Relaxed structures from a DFT study of an adlayer of CH3O on Si-terminated hexagonal MoSi2(10-11)

They can include metastable forms and reference structures, such as a clean host or a free molecule. Learned potentials proposed many of the starting structures, and made any amorphous part.

A slab (CH3Mo18OSi42), relaxed in rev-vdW-DF2 with the first 27 atoms held:
65
Lattice="10.3614 0 0 -1.1248 10.3002 0 0 0 25" pbc="T T F"
Si 4.466 0.665 6
Si 9.451 2.389 6.018
Si 7.545 4.098 6
Si 2.169 5.822 6.018
Si 0.262 7.532 6
Si 5.248 9.255 6.018
Si 1.502 1.751 6.596
Si 4.58 5.184 6.596
Si 7.659 8.617 6.596
Si 7.383 1.099 7.139
Mo 5.476 2.832 7.148
Si 0.1 4.532 7.139
Mo 8.555 6.265 7.148
Si 3.179 7.965 7.139
Mo 1.273 9.699 7.148
Mo 9.818 0.487 7.717
Mo 2.536 3.92 7.717
Mo 5.614 7.354 7.717
Si 3.408 1.566 8.296
Mo 8.417 3.292 8.287
Si 6.487 4.999 8.296
Mo 1.134 6.726 8.287
Si -0.796 8.433 8.296
Mo 4.213 10.159 8.287
Si 0.491 2.657 8.839
Si 3.57 6.09 8.839
Si 6.649 9.524 8.839
Si 1.389 0.37 9.369
Si 6.37 2.103 9.416
Si 4.474 3.805 9.373
Si 9.437 5.544 9.436
Si 7.55 7.238 9.385
Si 2.155 8.964 9.425
Si 8.771 1.479 10.081
Si 1.473 4.91 10.057
Si 4.557 8.343 10.078
Mo 2.346 2.557 10.482
Mo 5.444 5.985 10.505
Mo 8.5 9.419 10.476
Si 4.265 0.822 10.57
Si 7.352 4.265 10.587
Si 0.063 7.696 10.594
Mo 6.696 0.204 11.17
Mo 9.79 3.61 11.165
Mo 2.499 7.054 11.159
Mo 5.245 3.029 11.617
Mo 8.365 6.51 11.645
Mo 1.054 9.918 11.605
Si 0.32 1.274 11.831
Si 3.308 4.687 11.811
Si 6.454 8.165 11.807
Si 7.676 2.394 12.219
Si 0.407 5.814 12.221
Si 3.445 9.285 12.241
Si 8.752 0.017 12.825
Si 3.216 1.712 12.822
Si 4.502 6.965 12.835
Si 9.39 8.646 12.828
Si 1.481 3.43 12.86
Si 5.789 5.024 12.929
O 7.371 5.56 13.43
C 7.74 5.775 14.805
H 8.805 5.525 14.911
H 7.574 6.83 15.07
H 7.138 5.123 15.455

A slab (CH3Mo18OSi42), relaxed in rev-vdW-DF2 with the first 27 atoms held:
65
Lattice="10.3614 0 0 -1.1248 10.3002 0 0 0 25" pbc="T T F"
Si 4.466 0.665 6
Si 9.451 2.389 6.018
Si 7.545 4.098 6
Si 2.169 5.822 6.018
Si 0.262 7.532 6
Si 5.248 9.255 6.018
Si 1.502 1.751 6.596
Si 4.58 5.184 6.596
Si 7.659 8.617 6.596
Si 7.383 1.099 7.139
Mo 5.476 2.832 7.148
Si 0.1 4.532 7.139
Mo 8.555 6.265 7.148
Si 3.179 7.965 7.139
Mo 1.273 9.699 7.148
Mo 9.818 0.487 7.717
Mo 2.536 3.92 7.717
Mo 5.614 7.354 7.717
Si 3.408 1.566 8.296
Mo 8.417 3.292 8.287
Si 6.487 4.999 8.296
Mo 1.134 6.726 8.287
Si -0.796 8.433 8.296
Mo 4.213 10.159 8.287
Si 0.491 2.657 8.839
Si 3.57 6.09 8.839
Si 6.649 9.524 8.839
Si 1.392 0.371 9.385
Si 6.359 2.098 9.425
Si 4.468 3.803 9.369
Si 9.449 5.537 9.416
Si 7.553 7.238 9.373
Si 2.154 8.978 9.436
Si 8.761 1.477 10.078
Si 1.489 4.912 10.081
Si 4.552 8.343 10.057
Mo 2.342 2.553 10.476
Mo 5.424 5.991 10.482
Mo 8.523 9.418 10.505
Si 4.267 0.829 10.595
Si 7.344 4.255 10.57
Si 0.07 7.698 10.587
Mo 6.702 0.187 11.159
Mo 9.775 3.637 11.17
Mo 2.507 7.043 11.165
Mo 5.257 3.051 11.605
Mo 8.324 6.462 11.617
Mo 1.083 9.943 11.646
Si 0.297 1.299 11.807
Si 3.399 4.707 11.831
Si 6.386 8.12 11.811
Si 7.648 2.419 12.241
Si 0.393 5.828 12.219
Si 3.486 9.247 12.222
Si 8.706 0.099 12.835
Si 3.232 1.78 12.828
Si 1.47 3.451 12.825
Si 6.294 5.146 12.823
Si 4.559 6.864 12.86
Si 8.868 8.458 12.929
O 0.088 8.995 13.43
C 0.461 9.201 14.805
H 1.525 8.947 14.907
H 0.3 10.256 15.075
H -0.142 8.549 15.454

A slab (CH3Mo18OSi42), relaxed in rev-vdW-DF2 with the first 27 atoms held:
65
Lattice="10.3614 0 0 -1.1248 10.3002 0 0 0 25" pbc="T T F"
Si 4.466 0.665 6
Si 9.451 2.389 6.018
Si 7.545 4.098 6
Si 2.169 5.822 6.018
Si 0.262 7.532 6
Si 5.248 9.255 6.018
Si 1.502 1.751 6.596
Si 4.58 5.184 6.596
Si 7.659 8.617 6.596
Si 7.383 1.099 7.139
Mo 5.476 2.832 7.148
Si 0.1 4.532 7.139
Mo 8.555 6.265 7.148
Si 3.179 7.965 7.139
Mo 1.273 9.699 7.148
Mo 9.818 0.487 7.717
Mo 2.536 3.92 7.717
Mo 5.614 7.354 7.717
Si 3.408 1.566 8.296
Mo 8.417 3.292 8.287
Si 6.487 4.999 8.296
Mo 1.134 6.726 8.287
Si -0.796 8.433 8.296
Mo 4.213 10.159 8.287
Si 0.491 2.657 8.839
Si 3.57 6.09 8.839
Si 6.649 9.524 8.839
Si 1.387 0.369 9.376
Si 6.364 2.116 9.418
Si 4.463 3.807 9.374
Si 9.438 5.513 9.426
Si 7.549 7.239 9.384
Si 2.173 8.975 9.423
Si 8.764 1.473 10.067
Si 1.492 4.906 10.079
Si 4.563 8.338 10.064
Mo 2.344 2.555 10.479
Mo 5.42 5.987 10.48
Si 0.097 7.671 10.499
Si 4.27 0.841 10.573
Si 7.361 4.27 10.585
Mo 8.497 9.407 10.554
Mo 6.672 0.206 11.146
Mo 9.791 3.61 11.196
Mo 2.508 7.053 11.178
Mo 5.263 3.052 11.604
Mo 8.347 6.471 11.63
Mo 1.082 9.906 11.614
Si 0.345 1.264 11.813
Si 3.395 4.707 11.835
Si 6.429 8.118 11.79
Si 0.408 5.812 12.228
Si 3.478 9.271 12.221
Si 7.632 2.411 12.253
Si 8.643 0.163 12.719
Si -0.64 8.358 12.735
Si 3.253 1.729 12.823
Si 1.52 3.433 12.846
Si 6.291 5.159 12.819
Si 4.582 6.879 12.843
O 7.742 9.959 14.278
H 5.758 9.918 14.965
H 6.682 8.39 15.132
C 6.746 9.488 15.195
H 7.054 9.784 16.206

A slab (CH3Mo18OSi42), relaxed in rev-vdW-DF2 with the first 27 atoms held:
65
Lattice="10.3614 0 0 -1.1248 10.3002 0 0 0 25" pbc="T T F"
Si 4.466 0.665 6
Si 9.451 2.389 6.018
Si 7.545 4.098 6
Si 2.169 5.822 6.018
Si 0.262 7.532 6
Si 5.248 9.255 6.018
Si 1.502 1.751 6.596
Si 4.58 5.184 6.596
Si 7.659 8.617 6.596
Si 7.383 1.099 7.139
Mo 5.476 2.832 7.148
Si 0.1 4.532 7.139
Mo 8.555 6.265 7.148
Si 3.179 7.965 7.139
Mo 1.273 9.699 7.148
Mo 9.818 0.487 7.717
Mo 2.536 3.92 7.717
Mo 5.614 7.354 7.717
Si 3.408 1.566 8.296
Mo 8.417 3.292 8.287
Si 6.487 4.999 8.296
Mo 1.134 6.726 8.287
Si -0.796 8.433 8.296
Mo 4.213 10.159 8.287
Si 0.491 2.657 8.839
Si 3.57 6.09 8.839
Si 6.649 9.524 8.839
Si 1.385 0.374 9.375
Si 6.36 2.084 9.425
Si 4.469 3.806 9.385
Si 9.455 5.541 9.425
Si 7.545 7.235 9.377
Si 2.159 8.982 9.419
Si 8.774 1.475 10.079
Si 1.487 4.903 10.066
Si 4.558 8.344 10.068
Mo 2.341 2.551 10.478
Si 7.38 4.24 10.504
Mo 8.5 9.422 10.482
Si 4.28 0.832 10.588
Mo 5.415 5.975 10.556
Si 0.065 7.707 10.575
Mo 2.467 7.071 11.141
Mo 6.71 0.189 11.184
Mo 9.793 3.62 11.178
Mo 5.268 3.037 11.628
Mo 8.362 6.474 11.615
Mo 1.062 9.918 11.605
Si 0.318 1.273 11.832
Si 3.355 4.687 11.804
Si 6.51 8.148 11.808
Si 7.69 2.381 12.229
Si 0.397 5.836 12.218
Si 3.438 9.266 12.259
Si 6.612 4.942 12.734
Si 4.471 7.042 12.708
Si 8.799 0.009 12.846
Si 3.214 1.728 12.819
Si 1.506 3.448 12.842
Si 9.409 8.598 12.825
O 4.666 6.46 14.252
H 5.964 7.739 15.28
C 4.967 7.284 15.388
H 4.213 8.079 15.501
H 4.951 6.638 16.275

A slab (C2H6Mo18O2Si42), relaxed in rev-vdW-DF2 with the first 27 atoms held:
70
Lattice="10.3614 0 0 -1.1248 10.3002 0 0 0 25" pbc="T T F"
Si 4.466 0.665 6
Si 9.451 2.389 6.018
Si 7.545 4.098 6
Si 2.169 5.822 6.018
Si 0.262 7.532 6
Si 5.248 9.255 6.018
Si 1.502 1.751 6.596
Si 4.58 5.184 6.596
Si 7.659 8.617 6.596
Si 7.383 1.099 7.139
Mo 5.476 2.832 7.148
Si 0.1 4.532 7.139
Mo 8.555 6.265 7.148
Si 3.179 7.965 7.139
Mo 1.273 9.699 7.148
Mo 9.818 0.487 7.717
Mo 2.536 3.92 7.717
Mo 5.614 7.354 7.717
Si 3.408 1.566 8.296
Mo 8.417 3.292 8.287
Si 6.487 4.999 8.296
Mo 1.134 6.726 8.287
Si -0.796 8.433 8.296
Mo 4.213 10.159 8.287
Si 0.491 2.657 8.839
Si 3.57 6.09 8.839
Si 6.649 9.524 8.839
Si 1.395 0.37 9.385
Si 6.355 2.102 9.431
Si 4.471 3.8 9.38
Si 9.446 5.527 9.411
Si 7.552 7.234 9.366
Si 2.16 8.977 9.421
Si 4.553 8.342 10.05
Si 8.756 1.469 10.051
Si 1.484 4.909 10.075
Mo 2.369 2.546 10.502
Mo 5.423 5.985 10.481
Mo 8.527 9.412 10.512
Si 4.268 0.821 10.589
Si 7.34 4.247 10.57
Si 0.062 7.681 10.565
Mo 6.71 0.175 11.151
Mo 9.781 3.625 11.158
Mo 2.499 7.059 11.156
Mo 5.29 3.07 11.636
Mo 8.32 6.456 11.606
Mo 1.072 9.915 11.648
Si 0.223 1.265 11.803
Si 3.387 4.732 11.805
Si 6.38 8.111 11.798
Si 7.686 2.402 12.223
Si 0.379 5.846 12.222
Si 3.502 9.242 12.211
Si 1.42 3.547 12.833
Si 6.301 5.185 12.819
Si 8.686 0.074 12.859
Si 2.74 1.638 12.908
Si 4.538 6.87 12.862
Si 8.845 8.434 12.929
O 0.076 8.938 13.422
O 4.314 2.149 13.45
C 4.621 2.473 14.815
H 1.595 8.622 14.778
C 0.54 8.931 14.778
H 5.696 2.3 14.966
H 4.38 3.529 15.013
H 0.444 9.944 15.203
H -0.054 8.219 15.372
H 4.04 1.823 15.489

A slab (C2H6Mo18O2Si42), relaxed in rev-vdW-DF2 with the first 27 atoms held:
70
Lattice="10.3614 0 0 -1.1248 10.3002 0 0 0 25" pbc="T T F"
Si 4.466 0.665 6
Si 9.451 2.389 6.018
Si 7.545 4.098 6
Si 2.169 5.822 6.018
Si 0.262 7.532 6
Si 5.248 9.255 6.018
Si 1.502 1.751 6.596
Si 4.58 5.184 6.596
Si 7.659 8.617 6.596
Si 7.383 1.099 7.139
Mo 5.476 2.832 7.148
Si 0.1 4.532 7.139
Mo 8.555 6.265 7.148
Si 3.179 7.965 7.139
Mo 1.273 9.699 7.148
Mo 9.818 0.487 7.717
Mo 2.536 3.92 7.717
Mo 5.614 7.354 7.717
Si 3.408 1.566 8.296
Mo 8.417 3.292 8.287
Si 6.487 4.999 8.296
Mo 1.134 6.726 8.287
Si -0.796 8.433 8.296
Mo 4.213 10.159 8.287
Si 0.491 2.657 8.839
Si 3.57 6.09 8.839
Si 6.649 9.524 8.839
Si 1.395 0.368 9.366
Si 6.364 2.11 9.421
Si 4.474 3.803 9.385
Si 9.434 5.535 9.431
Si 7.55 7.234 9.38
Si 2.164 8.96 9.411
Si 8.757 1.475 10.05
Si 1.473 4.902 10.051
Si 4.563 8.343 10.075
Mo 2.369 2.545 10.512
Mo 5.448 5.98 10.502
Mo 8.502 9.419 10.481
Si 4.266 0.815 10.565
Si 7.347 4.255 10.59
Si 0.057 7.681 10.57
Mo 6.702 0.192 11.156
Mo 9.789 3.609 11.151
Mo 2.499 7.058 11.158
Mo 5.275 3.048 11.648
Mo 8.369 6.503 11.636
Mo 1.037 9.89 11.606
Si 0.222 1.244 11.798
Si 3.302 4.699 11.803
Si 6.466 8.165 11.804
Si 7.705 2.375 12.211
Si 0.403 5.835 12.223
Si 3.458 9.28 12.221
Si 4.499 6.98 12.833
Si 9.38 8.618 12.819
Si 8.742 0.003 12.862
Si 2.687 1.567 12.929
Si 1.403 3.507 12.859
Si 5.82 5.072 12.908
O 4.28 2.071 13.422
O 7.393 5.584 13.452
H 5.803 1.748 14.773
C 4.748 2.06 14.776
C 7.69 5.923 14.816
H 8.767 5.765 14.972
H 7.436 6.978 15.004
H 4.656 3.071 15.204
H 4.154 1.347 15.371
H 7.114 5.272 15.492

A slab (C2H6Mo18O2Si42), relaxed in rev-vdW-DF2 with the first 27 atoms held:
70
Lattice="10.3614 0 0 -1.1248 10.3002 0 0 0 25" pbc="T T F"
Si 4.466 0.665 6
Si 9.451 2.389 6.018
Si 7.545 4.098 6
Si 2.169 5.822 6.018
Si 0.262 7.532 6
Si 5.248 9.255 6.018
Si 1.502 1.751 6.596
Si 4.58 5.184 6.596
Si 7.659 8.617 6.596
Si 7.383 1.099 7.139
Mo 5.476 2.832 7.148
Si 0.1 4.532 7.139
Mo 8.555 6.265 7.148
Si 3.179 7.965 7.139
Mo 1.273 9.699 7.148
Mo 9.818 0.487 7.717
Mo 2.536 3.92 7.717
Mo 5.614 7.354 7.717
Si 3.408 1.566 8.296
Mo 8.417 3.292 8.287
Si 6.487 4.999 8.296
Mo 1.134 6.726 8.287
Si -0.796 8.433 8.296
Mo 4.213 10.159 8.287
Si 0.491 2.657 8.839
Si 3.57 6.09 8.839
Si 6.649 9.524 8.839
Si 1.392 0.367 9.38
Si 6.367 2.093 9.411
Si 4.473 3.801 9.366
Si 9.443 5.543 9.421
Si 7.553 7.237 9.385
Si 2.152 8.968 9.431
Si 8.767 1.476 10.075
Si 1.474 4.908 10.05
Si 4.552 8.335 10.051
Mo 2.344 2.552 10.481
Mo 5.448 5.979 10.512
Mo 8.527 9.413 10.502
Si 4.261 0.814 10.57
Si 7.345 4.248 10.565
Si 0.065 7.687 10.589
Mo 6.703 0.191 11.158
Mo 9.781 3.625 11.157
Mo 2.507 7.042 11.151
Mo 5.241 3.023 11.606
Mo 8.354 6.481 11.648
Mo 1.087 9.937 11.636
Si 0.309 1.298 11.805
Si 3.301 4.677 11.798
Si 6.381 8.132 11.803
Si 7.661 2.413 12.222
Si 0.422 5.808 12.211
Si 3.483 9.269 12.223
Si 8.704 0.114 12.834
Si 3.222 1.751 12.819
Si 1.459 3.437 12.862
Si 5.766 5 12.929
Si 4.482 6.94 12.859
Si 8.898 8.504 12.908
O 7.359 5.504 13.423
O 0.111 9.013 13.446
H 8.872 5.218 14.791
C 7.813 5.516 14.781
C 0.438 9.305 14.813
H 1.343 0.062 15.033
H 1.511 9.111 14.951
H 7.704 6.531 15.196
H 7.224 4.802 15.379
H -0.148 8.653 15.481

A slab (C2H6Mo18O2Si42), relaxed in rev-vdW-DF2 with the first 27 atoms held:
70
Lattice="10.3614 0 0 -1.1248 10.3002 0 0 0 25" pbc="T T F"
Si 4.466 0.665 6
Si 9.451 2.389 6.018
Si 7.545 4.098 6
Si 2.169 5.822 6.018
Si 0.262 7.532 6
Si 5.248 9.255 6.018
Si 1.502 1.751 6.596
Si 4.58 5.184 6.596
Si 7.659 8.617 6.596
Si 7.383 1.099 7.139
Mo 5.476 2.832 7.148
Si 0.1 4.532 7.139
Mo 8.555 6.265 7.148
Si 3.179 7.965 7.139
Mo 1.273 9.699 7.148
Mo 9.818 0.487 7.717
Mo 2.536 3.92 7.717
Mo 5.614 7.354 7.717
Si 3.408 1.566 8.296
Mo 8.417 3.292 8.287
Si 6.487 4.999 8.296
Mo 1.134 6.726 8.287
Si -0.796 8.433 8.296
Mo 4.213 10.159 8.287
Si 0.491 2.657 8.839
Si 3.57 6.09 8.839
Si 6.649 9.524 8.839
Si 1.395 0.37 9.385
Si 6.355 2.102 9.431
Si 4.471 3.8 9.38
Si 9.446 5.527 9.411
Si 7.552 7.234 9.366
Si 2.16 8.977 9.421
Si 4.553 8.341 10.05
Si 8.756 1.469 10.051
Si 1.484 4.909 10.075
Mo 2.369 2.546 10.502
Mo 5.423 5.985 10.481
Mo 8.527 9.412 10.512
Si 4.268 0.821 10.589
Si 7.34 4.247 10.57
Si 0.062 7.681 10.565
Mo 6.71 0.175 11.151
Mo 9.781 3.625 11.158
Mo 2.499 7.059 11.156
Mo 5.291 3.07 11.636
Mo 8.32 6.456 11.606
Mo 1.071 9.915 11.648
Si 0.223 1.265 11.803
Si 3.387 4.732 11.805
Si 6.38 8.11 11.798
Si 7.686 2.402 12.223
Si 0.379 5.846 12.222
Si 3.502 9.241 12.211
Si 1.421 3.547 12.833
Si 6.301 5.185 12.819
Si 8.686 0.074 12.859
Si 2.74 1.638 12.909
Si 4.538 6.87 12.862
Si 8.844 8.434 12.929
O 4.314 2.148 13.449
O 0.076 8.938 13.422
C 4.626 2.465 14.815
H 1.596 8.614 14.775
C 0.542 8.926 14.777
H 5.7 2.288 14.964
H 4.39 3.522 15.017
H 0.45 9.938 15.204
H -0.053 8.214 15.371
H 4.043 1.815 15.487

A slab (C3H9Mo18O3Si42), relaxed in rev-vdW-DF2 with the first 27 atoms held:
75
Lattice="10.3614 0 0 -1.1248 10.3002 0 0 0 25" pbc="T T F"
Si 4.466 0.665 6
Si 9.451 2.389 6.018
Si 7.545 4.098 6
Si 2.169 5.822 6.018
Si 0.262 7.532 6
Si 5.248 9.255 6.018
Si 1.502 1.751 6.596
Si 4.58 5.184 6.596
Si 7.659 8.617 6.596
Si 7.383 1.099 7.139
Mo 5.476 2.832 7.148
Si 0.1 4.532 7.139
Mo 8.555 6.265 7.148
Si 3.179 7.965 7.139
Mo 1.273 9.699 7.148
Mo 9.818 0.487 7.717
Mo 2.536 3.92 7.717
Mo 5.614 7.354 7.717
Si 3.408 1.566 8.296
Mo 8.417 3.292 8.287
Si 6.487 4.999 8.296
Mo 1.134 6.726 8.287
Si -0.796 8.433 8.296
Mo 4.213 10.159 8.287
Si 0.491 2.657 8.839
Si 3.57 6.09 8.839
Si 6.649 9.524 8.839
Si 1.396 0.364 9.378
Si 6.364 2.097 9.415
Si 4.475 3.797 9.378
Si 9.443 5.53 9.415
Si 7.554 7.231 9.378
Si 2.16 8.964 9.415
Si 8.76 1.467 10.044
Si 1.477 4.901 10.044
Si 4.556 8.334 10.044
Mo 2.372 2.54 10.51
Mo 5.451 5.973 10.51
Mo 8.53 9.406 10.51
Si 4.264 0.808 10.562
Si 7.343 4.241 10.562
Si 0.06 7.675 10.562
Mo 6.71 0.18 11.152
Mo 9.789 3.613 11.152
Mo 2.506 7.046 11.152
Mo 5.278 3.038 11.64
Mo 8.357 6.472 11.64
Mo 1.074 9.905 11.64
Si 0.224 1.259 11.787
Si 3.303 4.692 11.787
Si 6.381 8.125 11.787
Si 7.697 2.404 12.208
Si 0.414 5.837 12.208
Si 3.493 9.271 12.208
Si 8.678 0.092 12.864
Si 2.716 1.619 12.903
Si 1.395 3.526 12.864
Si 5.795 5.052 12.903
Si 4.474 6.959 12.864
Si 8.874 8.486 12.903
O 4.302 2.091 13.433
O 7.381 5.524 13.433
O 0.098 8.957 13.433
H 5.794 1.859 14.829
C 4.732 2.144 14.794
H 8.873 5.291 14.829
C 7.811 5.577 14.794
H 1.591 8.725 14.829
C 0.528 9.01 14.794
H 4.603 3.168 15.184
H 7.684 6.601 15.184
H 0.401 10.034 15.184
H 4.14 1.44 15.402
H 7.219 4.873 15.401
H -0.063 8.306 15.401

A slab (C3H9Mo18O3Si42), relaxed in rev-vdW-DF2 with the first 27 atoms held:
75
Lattice="10.3614 0 0 -1.1248 10.3002 0 0 0 25" pbc="T T F"
Si 4.466 0.665 6
Si 9.451 2.389 6.018
Si 7.545 4.098 6
Si 2.169 5.822 6.018
Si 0.262 7.532 6
Si 5.248 9.255 6.018
Si 1.502 1.751 6.596
Si 4.58 5.184 6.596
Si 7.659 8.617 6.596
Si 7.383 1.099 7.139
Mo 5.476 2.832 7.148
Si 0.1 4.532 7.139
Mo 8.555 6.265 7.148
Si 3.179 7.965 7.139
Mo 1.273 9.699 7.148
Mo 9.818 0.487 7.717
Mo 2.536 3.92 7.717
Mo 5.614 7.354 7.717
Si 3.408 1.566 8.296
Mo 8.417 3.292 8.287
Si 6.487 4.999 8.296
Mo 1.134 6.726 8.287
Si -0.796 8.433 8.296
Mo 4.213 10.159 8.287
Si 0.491 2.657 8.839
Si 3.57 6.09 8.839
Si 6.649 9.524 8.839
Si 1.396 0.364 9.378
Si 6.364 2.097 9.415
Si 4.475 3.797 9.378
Si 9.443 5.53 9.415
Si 7.554 7.231 9.378
Si 2.16 8.964 9.415
Si 8.76 1.467 10.044
Si 1.477 4.901 10.044
Si 4.556 8.334 10.044
Mo 2.372 2.539 10.51
Mo 5.451 5.973 10.51
Mo 8.53 9.406 10.51
Si 4.264 0.808 10.562
Si 7.343 4.241 10.562
Si 0.06 7.674 10.562
Mo 6.71 0.179 11.152
Mo 9.789 3.613 11.151
Mo 2.506 7.046 11.152
Mo 5.278 3.038 11.64
Mo 8.357 6.471 11.639
Mo 1.074 9.905 11.639
Si 0.223 1.258 11.787
Si 3.302 4.692 11.787
Si 6.381 8.125 11.787
Si 7.697 2.404 12.207
Si 0.414 5.837 12.207
Si 3.493 9.27 12.207
Si 8.677 0.092 12.864
Si 2.715 1.618 12.905
Si 1.395 3.526 12.864
Si 5.794 5.051 12.905
Si 4.473 6.959 12.864
Si 8.873 8.485 12.905
O 4.3 2.093 13.432
O 7.379 5.526 13.431
O 0.096 8.959 13.431
H 5.8 1.792 14.807
C 4.747 2.112 14.788
H 8.887 5.194 14.791
C 7.837 5.525 14.784
H 1.606 8.63 14.79
C 0.556 8.958 14.783
H 4.657 3.134 15.192
H 7.76 6.543 15.2
H 0.476 9.976 15.2
H 4.14 1.419 15.393
H 7.228 4.831 15.385
H -0.052 8.263 15.385

A slab (C3H9Mo18O3Si42), relaxed in rev-vdW-DF2 with the first 27 atoms held:
75
Lattice="10.3614 0 0 -1.1248 10.3002 0 0 0 25" pbc="T T F"
Si 4.466 0.665 6
Si 9.451 2.389 6.018
Si 7.545 4.098 6
Si 2.169 5.822 6.018
Si 0.262 7.532 6
Si 5.248 9.255 6.018
Si 1.502 1.751 6.596
Si 4.58 5.184 6.596
Si 7.659 8.617 6.596
Si 7.383 1.099 7.139
Mo 5.476 2.832 7.148
Si 0.1 4.532 7.139
Mo 8.555 6.265 7.148
Si 3.179 7.965 7.139
Mo 1.273 9.699 7.148
Mo 9.818 0.487 7.717
Mo 2.536 3.92 7.717
Mo 5.614 7.354 7.717
Si 3.408 1.566 8.296
Mo 8.417 3.292 8.287
Si 6.487 4.999 8.296
Mo 1.134 6.726 8.287
Si -0.796 8.433 8.296
Mo 4.213 10.159 8.287
Si 0.491 2.657 8.839
Si 3.57 6.09 8.839
Si 6.649 9.524 8.839
Si 1.396 0.364 9.378
Si 6.364 2.097 9.415
Si 4.475 3.797 9.378
Si 9.443 5.53 9.415
Si 7.554 7.23 9.378
Si 2.16 8.963 9.415
Si 8.76 1.467 10.044
Si 1.477 4.901 10.044
Si 4.556 8.334 10.044
Mo 2.373 2.539 10.51
Mo 5.451 5.973 10.51
Mo 8.53 9.406 10.51
Si 4.264 0.808 10.562
Si 7.343 4.241 10.562
Si 0.06 7.674 10.562
Mo 6.71 0.179 11.151
Mo 9.789 3.613 11.151
Mo 2.506 7.046 11.151
Mo 5.278 3.038 11.639
Mo 8.357 6.471 11.639
Mo 1.075 9.905 11.639
Si 0.223 1.258 11.787
Si 3.302 4.692 11.787
Si 6.381 8.125 11.787
Si 7.697 2.403 12.207
Si 0.414 5.837 12.207
Si 3.493 9.27 12.207
Si 8.677 0.092 12.864
Si 2.715 1.618 12.905
Si 1.395 3.526 12.864
Si 5.794 5.051 12.905
Si 4.473 6.959 12.864
Si 8.873 8.485 12.905
O 4.301 2.091 13.431
O 7.38 5.525 13.431
O 0.097 8.959 13.431
H 5.803 1.801 14.806
C 4.748 2.112 14.788
H 8.883 5.23 14.805
C 7.828 5.544 14.787
H 1.602 8.653 14.8
C 0.548 8.971 14.786
H 4.649 3.133 15.194
H 7.731 6.564 15.194
H 0.457 9.991 15.196
H 4.147 1.413 15.391
H 7.226 4.845 15.391
H -0.055 8.273 15.389

A slab (C3H9Mo18O3Si42), relaxed in rev-vdW-DF2 with the first 27 atoms held:
75
Lattice="10.3614 0 0 -1.1248 10.3002 0 0 0 25" pbc="T T F"
Si 4.466 0.665 6
Si 9.451 2.389 6.018
Si 7.545 4.098 6
Si 2.169 5.822 6.018
Si 0.262 7.532 6
Si 5.248 9.255 6.018
Si 1.502 1.751 6.596
Si 4.58 5.184 6.596
Si 7.659 8.617 6.596
Si 7.383 1.099 7.139
Mo 5.476 2.832 7.148
Si 0.1 4.532 7.139
Mo 8.555 6.265 7.148
Si 3.179 7.965 7.139
Mo 1.273 9.699 7.148
Mo 9.818 0.487 7.717
Mo 2.536 3.92 7.717
Mo 5.614 7.354 7.717
Si 3.408 1.566 8.296
Mo 8.417 3.292 8.287
Si 6.487 4.999 8.296
Mo 1.134 6.726 8.287
Si -0.796 8.433 8.296
Mo 4.213 10.159 8.287
Si 0.491 2.657 8.839
Si 3.57 6.09 8.839
Si 6.649 9.524 8.839
Si 1.396 0.364 9.378
Si 6.364 2.097 9.415
Si 4.475 3.797 9.378
Si 9.443 5.53 9.415
Si 7.554 7.231 9.378
Si 2.16 8.963 9.415
Si 8.76 1.467 10.044
Si 1.477 4.901 10.044
Si 4.556 8.334 10.044
Mo 2.373 2.539 10.51
Mo 5.451 5.973 10.51
Mo 8.53 9.406 10.51
Si 4.264 0.808 10.562
Si 7.343 4.241 10.562
Si 0.06 7.675 10.562
Mo 6.71 0.18 11.151
Mo 9.789 3.613 11.151
Mo 2.506 7.046 11.151
Mo 5.278 3.038 11.639
Mo 8.357 6.472 11.64
Mo 1.074 9.905 11.64
Si 0.223 1.258 11.787
Si 3.302 4.692 11.787
Si 6.381 8.125 11.787
Si 7.697 2.404 12.207
Si 0.414 5.837 12.207
Si 3.493 9.27 12.207
Si 8.677 0.092 12.864
Si 2.715 1.618 12.905
Si 1.394 3.526 12.864
Si 5.794 5.051 12.905
Si 4.474 6.959 12.864
Si 8.873 8.485 12.904
O 4.3 2.094 13.43
O 7.38 5.525 13.432
O 0.096 8.96 13.431
H 5.809 1.748 14.786
C 4.762 2.087 14.782
H 8.88 5.26 14.814
C 7.821 5.557 14.79
H 1.598 8.662 14.806
C 0.544 8.978 14.788
H 4.694 3.105 15.2
H 7.706 6.577 15.193
H 0.45 9.999 15.194
H 4.148 1.397 15.384
H 7.226 4.851 15.393
H -0.06 8.282 15.392
